Relaxed structures from a DFT study of N on Si's site at the extrinsic stacking fault on (111) in SiC (F-43m)

They can include metastable forms and reference structures, such as a clean host or a free molecule. Learned potentials proposed many of the starting structures, and made any amorphous part.

A guest at one site (C120NSi119, charge +1), relaxed in r2SCAN:
240
Lattice="9.2414 -5.3355 0 0 10.671 0 0 0 25.1666" pbc="T T T"
C 4.621 -2.667 1.881
C 7.701 -2.667 1.881
C 0.001 0 1.88
C 3.082 0 1.881
C 6.161 0 1.881
C 1.541 2.668 1.881
C 4.622 2.668 1.881
C 7.702 2.667 1.881
C 0.001 5.335 1.881
C 3.081 5.336 1.881
C 6.161 5.336 1.88
C 1.541 8.003 1.881
Si 6.161 -3.557 2.506
Si 1.541 -0.889 2.505
Si 4.622 -0.889 2.508
Si 7.702 -0.889 2.508
Si 0.001 1.779 2.505
Si 3.082 1.779 2.506
Si 6.161 1.778 2.508
Si 1.541 4.447 2.508
Si 4.621 4.446 2.508
Si 7.701 4.446 2.505
Si 0.001 7.113 2.506
Si 3.081 7.114 2.508
C 6.161 -3.556 4.399
C 1.541 -0.889 4.398
C 4.622 -0.89 4.402
C 7.702 -0.888 4.402
C 0.001 1.779 4.398
C 3.082 1.779 4.399
C 6.161 1.778 4.402
C 1.541 4.447 4.402
C 4.621 4.446 4.402
C 7.701 4.446 4.398
C 0.001 7.113 4.399
C 3.082 7.114 4.402
Si 7.701 -4.446 5.019
Si 3.081 -1.778 5.024
Si 6.163 -1.779 5.026
Si 1.542 0.89 5.019
Si 4.62 0.888 5.026
Si 7.701 0.891 5.026
Si 0.001 3.557 5.024
Si 3.08 3.557 5.026
Si 6.162 3.557 5.024
Si 1.541 6.226 5.026
Si 4.622 6.224 5.026
Si 0.001 8.891 5.019
C 7.701 -4.446 6.913
C 3.081 -1.778 6.92
C 6.165 -1.78 6.924
C 1.541 0.89 6.913
C 4.618 0.887 6.924
C 7.701 0.893 6.924
C 0 3.557 6.92
C 3.078 3.556 6.924
C 6.162 3.557 6.92
C 1.541 6.228 6.924
C 4.624 6.223 6.924
C 0 8.892 6.913
Si 4.622 -2.668 7.541
Si 7.706 -2.671 7.543
Si 0 0 7.516
Si 3.075 -0.002 7.543
Si 6.161 0 7.544
Si 1.536 2.664 7.543
Si 4.62 2.667 7.541
Si 7.703 2.674 7.543
Si 0 5.337 7.541
Si 3.081 5.336 7.544
Si 6.167 5.334 7.543
Si 1.54 8.009 7.543
C 4.62 -2.667 9.433
C 7.71 -2.679 9.448
C 0 0 9.402
C 3.066 -0.002 9.448
C 6.161 0 9.44
C 1.532 2.656 9.448
C 4.623 2.669 9.433
C 7.707 2.681 9.448
C 0 5.334 9.433
C 3.081 5.336 9.44
C 6.176 5.334 9.448
C 1.535 8.017 9.448
Si 6.158 -3.555 10.062
Si 1.504 -0.868 10.066
Si 4.613 -0.888 10.059
Si 7.705 -0.897 10.059
Si 0 1.736 10.066
Si 3.085 1.781 10.062
Si 6.167 1.786 10.059
Si 1.537 4.438 10.059
Si 4.63 4.448 10.059
Si 7.738 4.468 10.066
Si 0 7.11 10.062
Si 3.076 7.121 10.059
C 6.145 -3.548 11.956
C 4.582 -0.88 11.953
C 7.713 -0.928 11.953
C 1.371 -0.791 12.016
C 0 1.582 12.016
C 3.097 1.788 11.956
C 6.189 1.808 11.953
C 1.529 4.408 11.953
C 4.66 4.456 11.953
C 7.872 4.545 12.016
C 0 7.096 11.956
C 3.053 7.143 11.953
Si 4.605 -2.658 12.583
Si 7.691 -2.713 12.595
N 0 0 12.578
Si 3.047 0.032 12.595
Si 6.161 0 12.579
Si 1.551 2.622 12.595
Si 4.637 2.677 12.583
Si 7.746 2.681 12.595
Si 0 5.317 12.583
Si 3.081 5.336 12.579
Si 6.195 5.368 12.595
Si 1.496 8.017 12.596
C 0 0 14.26
C 4.617 -2.665 14.461
C 7.698 -2.665 14.462
C 3.085 0.002 14.462
C 6.161 0 14.458
C 1.544 2.67 14.462
C 4.625 2.67 14.461
C 7.701 2.664 14.462
C 0 5.331 14.461
C 3.081 5.336 14.458
C 6.158 5.337 14.462
C 1.541 7.999 14.462
Si 7.697 -4.443 15.048
Si 1.545 0.892 15.048
Si 0 8.887 15.048
Si 3.081 -1.778 15.097
Si 6.155 -1.776 15.098
Si 4.626 0.893 15.098
Si 7.703 0.883 15.098
Si 0 3.557 15.097
Si 3.087 3.559 15.098
Si 6.161 3.557 15.097
Si 1.54 6.219 15.098
Si 4.616 6.229 15.098
C 7.718 -4.456 16.946
C 1.524 0.88 16.946
C 0 8.912 16.946
C 3.083 -1.779 16.979
C 6.162 -1.779 16.982
C 4.62 0.889 16.982
C 7.702 0.891 16.982
C 0 3.559 16.979
C 3.08 3.556 16.982
C 6.16 3.556 16.979
C 1.54 6.226 16.982
C 4.622 6.224 16.982
Si 4.622 -2.668 17.614
Si 7.705 -2.671 17.601
Si 0.001 0 17.604
Si 3.077 -0.002 17.601
Si 6.161 0 17.615
Si 1.537 2.665 17.601
Si 4.62 2.667 17.614
Si 7.702 2.672 17.601
Si 0 5.337 17.614
Si 3.081 5.336 17.615
Si 6.166 5.334 17.601
Si 1.54 8.008 17.601
C 4.62 -2.667 19.494
C 7.702 -2.673 19.486
C 0.001 0 19.486
C 3.077 0.002 19.486
C 6.161 0 19.495
C 1.541 2.663 19.486
C 4.622 2.669 19.494
C 7.706 2.67 19.486
C 0.001 5.334 19.494
C 3.081 5.336 19.495
C 6.166 5.338 19.486
C 1.537 8.006 19.486
Si 6.161 -3.557 20.124
Si 1.539 -0.888 20.122
Si 4.619 -0.888 20.124
Si 7.701 -0.892 20.124
Si 0.001 1.777 20.122
Si 3.081 1.779 20.124
Si 6.164 1.78 20.124
Si 1.541 4.444 20.124
Si 4.623 4.448 20.124
Si 7.703 4.447 20.122
Si 0.001 7.114 20.124
Si 3.079 7.115 20.124
C 6.161 -3.557 22.009
C 1.54 -0.889 22.008
C 4.62 -0.888 22.009
C 7.702 -0.891 22.009
C 0.001 1.778 22.008
C 3.081 1.779 22.009
C 6.163 1.779 22.009
C 1.541 4.444 22.009
C 4.623 4.447 22.009
C 7.702 4.447 22.008
C 0.001 7.114 22.009
C 3.079 7.115 22.009
Si 7.702 -4.446 22.64
Si 3.08 -1.778 22.64
Si 6.161 -1.778 22.64
Si 1.541 0.889 22.64
Si 4.622 0.89 22.64
Si 7.702 0.888 22.64
Si 0.001 3.556 22.64
Si 3.082 3.557 22.64
Si 6.163 3.558 22.64
Si 1.54 6.224 22.64
Si 4.621 6.226 22.64
Si 0.001 8.892 22.64
C 7.702 -4.446 24.528
C 3.081 -1.778 24.528
C 6.161 -1.778 24.528
C 1.541 0.889 24.528
C 4.622 0.89 24.528
C 7.702 0.889 24.528
C 0.001 3.556 24.528
C 3.082 3.557 24.528
C 6.162 3.557 24.528
C 1.541 6.224 24.528
C 4.621 6.225 24.528
C 0.001 8.892 24.528
Si 4.621 -2.667 25.157
Si 7.701 -2.668 25.156
Si 0.001 0 25.156
Si 3.081 0 25.156
Si 6.162 0 25.157
Si 1.541 2.668 25.156
Si 4.622 2.668 25.157
Si 7.702 2.667 25.156
Si 0.001 5.335 25.157
Si 3.081 5.336 25.157
Si 6.161 5.336 25.156
Si 1.541 8.003 25.156

A guest at one site (C120NSi119, charge +1), relaxed in r2SCAN:
240
Lattice="9.2414 -5.3355 0 0 10.671 0 0 0 25.1666" pbc="T T T"
C 4.62 -2.667 1.877
C 7.701 -2.667 1.876
C 0.001 0 1.876
C 3.081 0 1.876
C 6.161 0 1.877
C 1.541 2.667 1.876
C 4.622 2.668 1.876
C 7.702 2.668 1.877
C 0 5.335 1.877
C 3.081 5.335 1.877
C 6.162 5.336 1.877
C 1.541 8.002 1.876
Si 6.161 -3.557 2.506
Si 1.541 -0.89 2.504
Si 4.621 -0.889 2.505
Si 7.701 -0.889 2.506
Si 0 1.779 2.504
Si 3.081 1.779 2.504
Si 6.162 1.779 2.506
Si 1.541 4.446 2.505
Si 4.622 4.447 2.506
Si 7.702 4.447 2.505
Si 0.001 7.113 2.506
Si 3.081 7.113 2.506
C 6.161 -3.557 4.397
C 1.541 -0.89 4.394
C 4.621 -0.889 4.396
C 7.701 -0.889 4.397
C 0 1.779 4.394
C 3.081 1.779 4.394
C 6.162 1.779 4.397
C 1.541 4.446 4.396
C 4.622 4.447 4.397
C 7.702 4.446 4.396
C 0 7.113 4.397
C 3.081 7.113 4.397
Si 7.701 -4.446 5.021
Si 3.081 -1.779 5.021
Si 6.16 -1.778 5.022
Si 1.541 0.889 5.019
Si 4.621 0.89 5.021
Si 7.702 0.889 5.025
Si 0 3.557 5.021
Si 3.081 3.557 5.021
Si 6.162 3.558 5.022
Si 1.541 6.224 5.022
Si 4.621 6.225 5.025
Si 0.001 8.892 5.021
C 7.701 -4.446 6.914
C 3.08 -1.779 6.914
C 6.16 -1.778 6.916
C 1.541 0.889 6.911
C 4.621 0.89 6.914
C 7.702 0.889 6.921
C 0 3.557 6.914
C 3.081 3.557 6.914
C 6.163 3.558 6.916
C 1.541 6.223 6.916
C 4.621 6.225 6.921
C 0.001 8.892 6.914
Si 4.62 -2.666 7.541
Si 7.701 -2.667 7.537
Si 0.001 0 7.534
Si 3.081 0 7.534
Si 6.159 0 7.541
Si 1.541 2.668 7.534
Si 4.622 2.668 7.537
Si 7.703 2.67 7.541
Si 0.002 5.333 7.541
Si 3.08 5.333 7.541
Si 6.164 5.335 7.541
Si 1.541 8.002 7.537
C 4.618 -2.664 9.439
C 7.7 -2.667 9.431
C 0.003 0.001 9.427
C 3.078 0.001 9.427
C 6.156 0.001 9.439
C 1.541 2.665 9.427
C 4.623 2.669 9.431
C 7.705 2.672 9.439
C 0.002 5.331 9.439
C 3.079 5.331 9.439
C 6.166 5.336 9.439
C 1.541 8.001 9.431
Si 1.541 -0.89 10.049
Si 0 1.779 10.049
Si 3.082 1.779 10.049
Si 6.159 -3.554 10.06
Si 4.61 -0.883 10.068
Si 7.698 -0.889 10.06
Si 6.164 1.782 10.06
Si 1.541 4.434 10.068
Si 4.625 4.447 10.06
Si 7.712 4.453 10.068
Si 0.002 7.111 10.06
Si 3.079 7.111 10.06
C 9.238 -3.555 11.948
C 3.085 1.781 11.948
C 1.541 9.777 11.948
C 6.155 -3.55 11.959
C 4.597 -0.875 11.987
C 7.692 -0.888 11.959
C 6.167 1.786 11.959
C 1.541 4.418 11.987
C 4.63 4.448 11.959
C 7.726 4.46 11.987
C 0.004 7.105 11.959
C 3.078 7.105 11.959
Si 7.694 -2.663 12.573
Si 0.041 0.023 12.583
Si 3.04 0.023 12.583
Si 6.152 0.008 12.58
Si 9.239 -0.012 12.58
Si 1.541 2.621 12.583
Si 4.629 2.672 12.573
Si 7.714 2.672 12.58
Si 3.083 5.323 12.58
Si 6.171 5.344 12.58
Si 1.541 7.995 12.573
Si 4.609 8.007 12.58
C 7.686 -2.659 14.462
C 4.593 -2.641 14.467
C 6.124 0.012 14.467
C 0.166 0.095 14.524
C 2.916 0.095 14.524
C 1.541 2.478 14.524
C 4.637 2.677 14.462
C 7.73 2.694 14.467
C 0.009 5.298 14.467
C 3.072 5.298 14.467
C 6.199 5.347 14.467
C 1.541 7.986 14.462
Si 7.735 -4.41 15.115
Si 6.144 -1.769 15.102
Si 9.228 -1.826 15.115
N 1.54 0.889 15.079
Si 4.587 0.925 15.115
Si 7.702 0.889 15.103
Si 3.095 3.51 15.115
Si 6.179 3.567 15.102
Si 1.541 6.205 15.102
Si 4.621 6.225 15.103
Si 0.049 8.904 15.115
Si 3.033 8.904 15.115
C 1.541 0.889 16.795
C 7.697 -4.438 16.988
C 6.158 -1.776 16.988
C 9.232 -1.778 16.988
C 4.626 0.897 16.988
C 7.702 0.889 16.986
C 3.09 3.557 16.988
C 6.165 3.559 16.988
C 1.541 6.221 16.988
C 4.621 6.225 16.986
C 0.005 8.884 16.988
C 3.076 8.884 16.988
Si 7.695 -2.664 17.626
Si 3.087 -0.004 17.562
Si 6.164 0.001 17.617
Si 9.24 0.002 17.617
Si 1.541 2.675 17.561
Si 4.628 2.672 17.626
Si 7.701 2.665 17.617
Si 3.083 5.337 17.617
Si 6.159 5.337 17.617
Si 9.235 5.332 17.562
Si 1.541 7.996 17.626
Si 4.622 8 17.617
C 7.699 -2.666 19.5
C 0.018 0.01 19.456
C 3.064 0.01 19.456
C 6.16 0.003 19.495
C 9.24 -0.003 19.495
C 1.541 2.648 19.456
C 4.624 2.67 19.5
C 7.705 2.668 19.495
C 3.083 5.333 19.495
C 6.163 5.338 19.495
C 1.541 8 19.5
C 4.618 8.003 19.495
Si 6.159 -3.555 20.131
Si 1.541 -0.888 20.114
Si 4.615 -0.886 20.112
Si 7.699 -0.888 20.131
Si 0.001 1.778 20.114
Si 3.08 1.778 20.114
Si 6.164 1.78 20.131
Si 1.541 4.439 20.112
Si 4.624 4.447 20.131
Si 7.708 4.45 20.112
Si 0.001 7.111 20.131
Si 3.081 7.111 20.131
C 6.16 -3.556 22.012
C 1.541 -0.887 22
C 4.614 -0.885 21.999
C 7.7 -0.888 22.012
C 0.002 1.777 22
C 3.079 1.777 22
C 6.163 1.78 22.012
C 1.541 4.438 21.999
C 4.623 4.447 22.012
C 7.709 4.45 21.999
C 0.001 7.112 22.012
C 3.081 7.112 22.012
Si 7.703 -4.445 22.637
Si 3.079 -1.778 22.637
Si 6.157 -1.776 22.638
Si 1.541 0.889 22.636
Si 4.62 0.891 22.637
Si 7.702 0.889 22.645
Si 0 3.555 22.637
Si 3.082 3.555 22.637
Si 6.165 3.559 22.638
Si 1.541 6.22 22.638
Si 4.621 6.225 22.645
Si 0.003 8.893 22.637
C 7.703 -4.446 24.523
C 3.08 -1.778 24.523
C 6.158 -1.777 24.524
C 1.541 0.889 24.522
C 4.62 0.89 24.523
C 7.702 0.889 24.528
C 0 3.556 24.523
C 3.081 3.556 24.523
C 6.164 3.559 24.524
C 1.541 6.221 24.524
C 4.621 6.225 24.528
C 0.001 8.893 24.523
Si 4.62 -2.667 25.156
Si 7.7 -2.667 25.154
Si 0.001 0 25.154
Si 3.08 0 25.154
Si 6.16 0.001 25.156
Si 1.541 2.667 25.154
Si 4.622 2.668 25.154
Si 7.703 2.668 25.156
Si 0 5.334 25.156
Si 3.081 5.334 25.156
Si 6.163 5.336 25.156
Si 1.541 8.002 25.154

A guest at one site (C120NSi119, charge +1), relaxed in r2SCAN:
240
Lattice="9.2414 -5.3355 0 0 10.671 0 0 0 25.1666" pbc="T T T"
C 4.621 -2.668 1.884
C 7.701 -2.669 1.884
C 3.081 -0.001 1.884
C 6.163 -0.002 1.887
C 1.54 2.668 1.884
C 4.621 2.668 1.884
C 7.701 2.667 1.884
C 0 5.335 1.884
C 3.081 5.337 1.887
C 6.161 5.335 1.884
C 9.239 5.334 1.888
C 1.54 8.003 1.884
Si 6.161 -3.558 2.506
Si 9.24 -3.558 2.508
Si 4.621 -0.891 2.508
Si 7.705 -0.892 2.511
Si 3.081 1.778 2.505
Si 6.162 1.778 2.508
Si 1.54 4.447 2.508
Si 4.621 4.447 2.508
Si 7.698 4.444 2.511
Si 0 7.113 2.506
Si 3.081 7.118 2.511
Si 1.54 9.78 2.508
C 6.161 -3.558 4.4
C 9.24 -3.56 4.403
C 4.623 -0.89 4.403
C 7.709 -0.894 4.41
C 3.081 1.778 4.399
C 6.162 1.776 4.403
C 1.541 4.448 4.403
C 4.62 4.448 4.403
C 7.693 4.441 4.41
C 0 7.113 4.4
C 3.081 7.123 4.41
C 1.538 9.781 4.403
Si 3.081 -1.766 5.034
Si 6.165 -1.781 5.025
Si 1.539 0.888 5.016
Si 4.622 0.888 5.016
Si 7.705 0.886 5.024
Si 0.011 3.55 5.034
Si 6.15 3.55 5.034
Si 3.081 3.558 5.016
Si 9.237 3.554 5.025
Si 1.541 6.229 5.024
Si 4.621 6.229 5.025
Si 7.697 6.222 5.024
C 3.081 -1.752 6.948
C 6.17 -1.782 6.919
C 1.537 0.886 6.911
C 4.625 0.886 6.911
C 7.708 0.882 6.919
C 0.024 3.543 6.948
C 6.137 3.543 6.948
C 3.081 3.561 6.911
C 9.233 3.554 6.919
C 1.542 6.233 6.919
C 4.619 6.233 6.919
C 7.695 6.218 6.919
Si 4.623 -2.656 7.543
Si 7.71 -2.676 7.543
Si 3.081 0.046 7.547
Si 6.169 -0.005 7.535
Si 1.581 2.644 7.547
Si 4.58 2.644 7.547
Si 7.692 2.659 7.543
Si 0.012 5.331 7.543
Si 3.081 5.344 7.535
Si 6.149 5.331 7.543
Si 9.234 5.33 7.535
Si 1.538 8.015 7.543
C 7.738 -2.68 9.43
C 4.612 -2.631 9.43
C 6.177 -0.01 9.424
C 7.664 2.655 9.43
C 0.029 5.308 9.43
C 6.132 5.308 9.43
C 9.226 5.326 9.424
C 3.081 5.353 9.424
C 1.549 8.04 9.43
C 3.081 0.189 9.489
C 1.705 2.572 9.489
C 4.456 2.572 9.489
N 3.081 1.778 10.044
Si 6.161 -3.558 10.066
Si 7.719 -0.9 10.065
Si 1.526 -0.843 10.078
Si 4.635 -0.843 10.078
Si 0.034 1.742 10.078
Si 6.127 1.742 10.078
Si 1.588 4.434 10.078
Si 4.573 4.434 10.078
Si 7.684 4.436 10.065
Si 0 7.113 10.066
Si 3.081 7.133 10.065
C 3.08 1.778 11.759
C 6.161 -3.558 11.949
C 0 7.113 11.949
C 9.236 -3.566 11.951
C 4.63 -0.89 11.951
C 7.705 -0.892 11.951
C 6.166 1.77 11.951
C 7.698 4.444 11.951
C 1.545 4.454 11.951
C 4.616 4.454 11.951
C 3.081 7.117 11.951
C 1.531 9.781 11.951
Si 3.08 -0.009 12.525
Si 1.534 2.671 12.525
Si 4.627 2.671 12.525
Si 7.698 -2.669 12.579
Si 6.167 -0.005 12.588
Si 7.704 2.666 12.579
Si -0.001 5.338 12.579
Si 3.08 5.342 12.588
Si 6.162 5.338 12.579
Si 9.235 5.331 12.588
Si 1.538 8.001 12.579
Si 4.623 8.001 12.579
C 3.08 0.019 14.418
C 1.557 2.657 14.418
C 4.604 2.657 14.418
C 4.622 -2.666 14.457
C 7.703 -2.671 14.457
C 6.164 -0.002 14.461
C 7.7 2.664 14.457
C 0.003 5.335 14.457
C 3.08 5.338 14.461
C 6.158 5.335 14.457
C 9.239 5.333 14.461
C 1.539 8.005 14.457
Si 3.08 -1.772 15.079
Si 6.163 -1.78 15.097
Si 1.541 0.889 15.081
Si 4.62 0.889 15.081
Si 7.703 0.887 15.097
Si 0.006 3.553 15.079
Si 3.08 3.555 15.081
Si 6.155 3.553 15.079
Si 9.239 3.556 15.097
Si 1.541 6.226 15.097
Si 4.62 6.226 15.097
Si 7.699 6.222 15.097
C 3.08 -1.772 16.971
C 6.163 -1.78 16.983
C 1.541 0.889 16.972
C 4.619 0.889 16.972
C 7.702 0.887 16.983
C 0.006 3.553 16.971
C 3.08 3.555 16.972
C 6.155 3.553 16.971
C 9.239 3.556 16.983
C 1.541 6.226 16.983
C 4.62 6.226 16.983
C 7.7 6.223 16.983
Si 4.62 -2.666 17.61
Si 7.704 -2.669 17.61
Si 0.001 0 17.61
Si 3.08 0.002 17.608
Si 6.16 0 17.61
Si 1.543 2.666 17.608
Si 4.618 2.666 17.608
Si 7.699 2.666 17.61
Si 0.002 5.333 17.61
Si 3.08 5.334 17.61
Si 6.159 5.333 17.61
Si 1.541 8.005 17.61
C 4.619 -2.667 19.494
C 7.703 -2.668 19.494
C 0.001 0 19.495
C 3.08 0 19.493
C 6.16 0 19.495
C 1.541 2.667 19.493
C 4.62 2.667 19.493
C 7.7 2.668 19.494
C 0 5.333 19.494
C 3.08 5.334 19.495
C 6.161 5.333 19.494
C 1.541 8.004 19.494
Si 6.161 -3.558 20.124
Si 1.541 -0.889 20.126
Si 4.62 -0.889 20.126
Si 7.701 -0.89 20.125
Si 0.001 1.778 20.126
Si 3.08 1.778 20.126
Si 6.16 1.778 20.126
Si 1.54 4.445 20.126
Si 4.62 4.445 20.126
Si 7.701 4.446 20.125
Si 0 7.113 20.124
Si 3.08 7.113 20.125
C 6.161 -3.558 22.012
C 1.54 -0.89 22.014
C 4.62 -0.89 22.014
C 7.701 -0.89 22.013
C 0 1.778 22.014
C 3.08 1.778 22.014
C 6.161 1.778 22.014
C 1.54 4.445 22.014
C 4.621 4.445 22.014
C 7.701 4.446 22.013
C 0 7.113 22.012
C 3.08 7.113 22.013
Si 7.701 -4.447 22.641
Si 3.08 -1.779 22.642
Si 6.161 -1.779 22.641
Si 1.54 0.889 22.642
Si 4.621 0.889 22.642
Si 7.701 0.889 22.641
Si 0 3.556 22.642
Si 3.08 3.557 22.642
Si 6.161 3.556 22.642
Si 1.54 6.224 22.641
Si 4.621 6.224 22.641
Si 0 8.892 22.641
C 7.701 -4.447 24.532
C 3.08 -1.779 24.532
C 6.161 -1.779 24.532
C 1.54 0.888 24.533
C 4.621 0.888 24.533
C 7.701 0.889 24.532
C 0 3.556 24.532
C 3.081 3.557 24.533
C 6.161 3.557 24.532
C 1.54 6.224 24.532
C 4.621 6.224 24.532
C 0 8.892 24.532
Si 4.621 -2.668 25.158
Si 7.701 -2.668 25.158
Si 3.081 -0.001 25.158
Si 6.162 -0.001 25.159
Si 1.54 2.667 25.158
Si 4.621 2.667 25.158
Si 7.701 2.667 25.158
Si 0 5.335 25.158
Si 3.081 5.336 25.159
Si 6.161 5.335 25.158
Si 9.24 5.334 25.159
Si 1.54 8.003 25.158

A guest at one site (C120NSi119, charge +1), relaxed in r2SCAN:
240
Lattice="9.2414 -5.3355 0 0 10.671 0 0 0 25.1666" pbc="T T T"
C 4.618 -2.666 1.872
C 7.701 -2.669 1.872
C 0 0 1.872
C 3.079 0 1.872
C 6.161 0 1.876
C 1.54 2.667 1.872
C 4.623 2.669 1.872
C 7.702 2.668 1.872
C 0 5.332 1.872
C 3.08 5.335 1.876
C 6.161 5.336 1.872
C 1.539 8.004 1.872
Si 6.16 -3.557 2.502
Si 1.54 -0.889 2.503
Si 4.62 -0.889 2.504
Si 7.701 -0.891 2.504
Si 0 1.778 2.503
Si 3.081 1.779 2.502
Si 6.162 1.779 2.504
Si 1.54 4.445 2.504
Si 4.621 4.447 2.504
Si 7.701 4.446 2.503
Si 0 7.113 2.502
Si 3.079 7.114 2.504
C 6.16 -3.557 4.391
C 1.54 -0.889 4.392
C 4.62 -0.889 4.393
C 7.701 -0.89 4.393
C 0 1.778 4.392
C 3.081 1.779 4.391
C 6.161 1.779 4.393
C 1.54 4.445 4.393
C 4.621 4.446 4.393
C 7.701 4.446 4.392
C 0 7.113 4.391
C 3.08 7.114 4.393
Si 7.701 -4.446 5.019
Si 3.08 -1.779 5.021
Si 6.16 -1.779 5.021
Si 1.54 0.889 5.019
Si 4.621 0.889 5.021
Si 7.701 0.888 5.021
Si 0 3.556 5.021
Si 3.081 3.557 5.021
Si 6.161 3.557 5.021
Si 1.54 6.224 5.021
Si 4.62 6.225 5.021
Si 0 8.892 5.019
C 7.701 -4.446 6.91
C 3.08 -1.779 6.912
C 6.16 -1.779 6.912
C 1.541 0.889 6.91
C 4.621 0.89 6.912
C 7.701 0.888 6.912
C 0 3.556 6.912
C 3.081 3.557 6.912
C 6.161 3.557 6.912
C 1.54 6.224 6.912
C 4.62 6.225 6.912
C 0 8.892 6.91
Si 4.62 -2.668 7.539
Si 7.7 -2.668 7.536
Si 0 0 7.535
Si 3.081 0 7.536
Si 6.161 0 7.539
Si 1.541 2.668 7.536
Si 4.621 2.668 7.539
Si 7.701 2.667 7.536
Si 0 5.335 7.539
Si 3.08 5.335 7.539
Si 6.16 5.336 7.536
Si 1.54 8.002 7.536
C 4.62 -2.668 9.433
C 7.7 -2.668 9.429
C 0 0 9.427
C 3.081 0 9.429
C 6.161 0 9.433
C 1.541 2.668 9.429
C 4.621 2.668 9.433
C 7.701 2.667 9.429
C 0 5.334 9.433
C 3.08 5.335 9.433
C 6.16 5.336 9.429
C 1.54 8.002 9.429
Si 6.161 -3.557 10.058
Si 1.541 -0.89 10.053
Si 4.619 -0.888 10.061
Si 7.701 -0.891 10.061
Si 0 1.78 10.053
Si 3.08 1.778 10.058
Si 6.163 1.779 10.061
Si 1.541 4.444 10.061
Si 4.622 4.447 10.061
Si 7.7 4.445 10.053
Si 0 7.114 10.058
Si 3.079 7.114 10.061
C 6.161 -3.557 11.959
C 1.541 -0.89 11.952
C 4.618 -0.887 11.963
C 7.7 -0.893 11.963
C 0 1.779 11.952
C 3.08 1.778 11.959
C 6.165 1.78 11.963
C 1.541 4.442 11.963
C 4.624 4.449 11.963
C 7.701 4.446 11.952
C 0 7.114 11.959
C 3.077 7.115 11.963
Si 4.619 -2.667 12.578
Si 7.702 -2.674 12.581
Si 0 0 12.552
Si 3.075 0.002 12.581
Si 6.161 0 12.582
Si 1.539 2.662 12.581
Si 4.622 2.668 12.578
Si 7.706 2.671 12.581
Si 0 5.334 12.578
Si 3.08 5.335 12.582
Si 6.166 5.337 12.581
Si 1.536 8.007 12.581
C 0 0 14.439
C 4.622 -2.669 14.47
C 7.707 -2.681 14.485
C 3.066 0.001 14.485
C 6.161 0 14.477
C 1.534 2.654 14.485
C 4.619 2.667 14.47
C 7.71 2.679 14.485
C 0 5.337 14.47
C 3.08 5.335 14.477
C 6.176 5.337 14.485
C 1.531 8.015 14.485
Si 7.738 -4.468 15.103
Si 3.084 -1.781 15.1
Si 6.166 -1.786 15.096
Si 1.504 0.868 15.104
Si 4.612 0.888 15.096
Si 7.704 0.897 15.096
Si 3.075 3.55 15.096
Si 0 3.561 15.1
Si 6.157 3.555 15.1
Si 1.537 6.233 15.096
Si 4.629 6.224 15.096
Si 0 8.935 15.104
C 3.096 -1.788 16.994
C 6.188 -1.808 16.99
C 4.582 0.88 16.99
C 7.712 0.928 16.99
C 3.053 3.528 16.99
C 6.145 3.548 16.994
C 0 3.575 16.994
C 4.66 6.215 16.99
C 1.529 6.263 16.99
C 7.871 -4.544 17.053
C 1.37 0.791 17.053
C 0 9.089 17.053
Si 4.637 -2.677 17.622
Si 7.745 -2.681 17.633
N 0 0 17.615
Si 3.046 -0.032 17.633
Si 6.161 0 17.617
Si 1.496 2.654 17.634
Si 4.604 2.658 17.622
Si 7.691 2.713 17.633
Si 3.08 5.335 17.617
Si 6.195 5.304 17.633
Si 0 5.354 17.622
Si 1.55 8.048 17.633
C 0 0 19.296
C 4.624 -2.67 19.501
C 7.7 -2.664 19.501
C 3.084 -0.001 19.501
C 6.161 0 19.496
C 1.541 2.671 19.501
C 4.617 2.666 19.501
C 7.698 2.665 19.501
C 0 5.34 19.501
C 3.08 5.335 19.496
C 6.157 5.334 19.501
C 1.543 8.001 19.501
Si 6.161 -3.557 20.133
Si 1.545 -0.892 20.081
Si 4.625 -0.892 20.131
Si 7.701 -0.884 20.131
Si 0 1.784 20.081
Si 3.081 1.779 20.133
Si 6.156 1.776 20.131
Si 4.616 4.443 20.131
Si 7.696 4.443 20.081
Si 1.54 4.452 20.131
Si 0 7.114 20.133
Si 3.085 7.111 20.131
C 6.16 -3.557 22.011
C 1.521 -0.879 21.973
C 4.62 -0.888 22.01
C 7.7 -0.891 22.01
C 0 1.757 21.973
C 3.08 1.779 22.011
C 6.162 1.778 22.01
C 1.541 4.445 22.01
C 4.621 4.448 22.01
C 7.72 4.457 21.973
C 0 7.114 22.011
C 3.078 7.114 22.01
Si 7.702 -4.447 22.631
Si 3.074 -1.775 22.627
Si 6.159 -1.778 22.644
Si 1.539 0.889 22.631
Si 4.621 0.89 22.644
Si 7.702 0.888 22.644
Si 0 3.55 22.627
Si 3.082 3.557 22.644
Si 6.167 3.56 22.627
Si 1.539 6.223 22.644
Si 4.62 6.226 22.644
Si 0 8.894 22.631
C 7.703 -4.447 24.516
C 3.073 -1.775 24.513
C 6.159 -1.778 24.525
C 1.538 0.888 24.516
C 4.621 0.89 24.525
C 7.701 0.888 24.525
C 0 3.549 24.513
C 3.081 3.557 24.525
C 6.168 3.561 24.513
C 1.54 6.223 24.525
C 4.619 6.226 24.525
C 0 8.894 24.516
Si 4.617 -2.666 25.152
Si 7.7 -2.67 25.153
Si 0 0 25.152
Si 3.079 0.001 25.153
Si 6.161 0 25.158
Si 1.541 2.666 25.153
Si 4.624 2.67 25.152
Si 7.703 2.668 25.153
Si 0 5.331 25.152
Si 3.08 5.335 25.158
Si 6.162 5.337 25.153
Si 1.538 8.004 25.153
